Relaxed structures from a DFT study of a stack of α-In2Se3-type Ga2Se3 (fourfold side down), α-In2Se3-type Ga2Se3 (fourfold side down) and α-In2Se3-type Ga2Se3 (fourfold side up) (bottom to top) in AbBcA BaAcB AcBbA stacking; sites lettered from the bottom, anions in capitals

They can include metastable forms, forms that only their symmetry keeps from distorting, and reference structures, such as a clean host or a free molecule. Many lattices were held, and may come from another functional.

A free-standing sheet (6 Ga and 9 Se atoms), relaxed in r2SCAN+rVV10:
15
Lattice="3.2704 -1.8882 0 3.2704 1.8882 0 0 0 40" pbc="T T F"
Se 0 0 7.339
Ga 2.18 0 8.471
Se 2.18 0 10.795
Ga 4.361 0 12.394
Se 0 0 13.628
Se 2.18 0 16.883
Ga 0 0 18.015
Se 0 0 20.339
Ga 4.361 0 21.938
Se 2.18 0 23.171
Se 0 0 26.345
Ga 4.361 0 27.578
Se 2.18 0 29.178
Ga 2.18 0 31.502
Se 0 0 32.634

A free-standing sheet (6 Ga and 9 Se atoms), relaxed in rev-vdW-DF2:
15
Lattice="3.2977 -1.9039 0 3.2977 1.9039 0 0 0 40" pbc="T T F"
Se 0 0 7.336
Ga 2.198 0 8.489
Se 2.198 0 10.844
Ga 4.397 0 12.442
Se 0 0 13.699
Se 2.198 0 16.861
Ga 0 0 18.015
Se 0 0 20.372
Ga 4.397 0 21.97
Se 2.198 0 23.229
Se 0 0 26.255
Ga 4.397 0 27.512
Se 2.198 0 29.113
Ga 2.198 0 31.467
Se 0 0 32.621

A free-standing sheet (6 Ga and 9 Se atoms), relaxed in optB86b-vdW:
15
Lattice="3.2911 -1.9001 0 3.2911 1.9001 0 0 0 40" pbc="T T F"
Se 0 0 7.337
Ga 2.194 0 8.492
Se 2.194 0 10.844
Ga 4.388 0 12.441
Se 0 0 13.699
Se 2.194 0 16.859
Ga 0 0 18.015
Se 0 0 20.368
Ga 4.388 0 21.965
Se 2.194 0 23.224
Se 0 0 26.259
Ga 4.388 0 27.516
Se 2.194 0 29.116
Ga 2.194 0 31.468
Se 0 0 32.624

A free-standing sheet (6 Ga and 9 Se atoms), relaxed in LDA:
15
Lattice="3.2352 -1.8678 0 3.2352 1.8678 0 0 0 40" pbc="T T F"
Se 0 0 7.608
Ga 2.157 0 8.744
Se 2.157 0 11.063
Ga 4.314 0 12.626
Se 0 0 13.868
Se 2.157 0 16.915
Ga 0 0 18.053
Se 0 0 20.375
Ga 4.314 0 21.937
Se 2.157 0 23.182
Se 0 0 26.082
Ga 4.314 0 27.325
Se 2.157 0 28.891
Ga 2.157 0 31.209
Se 0 0 32.346
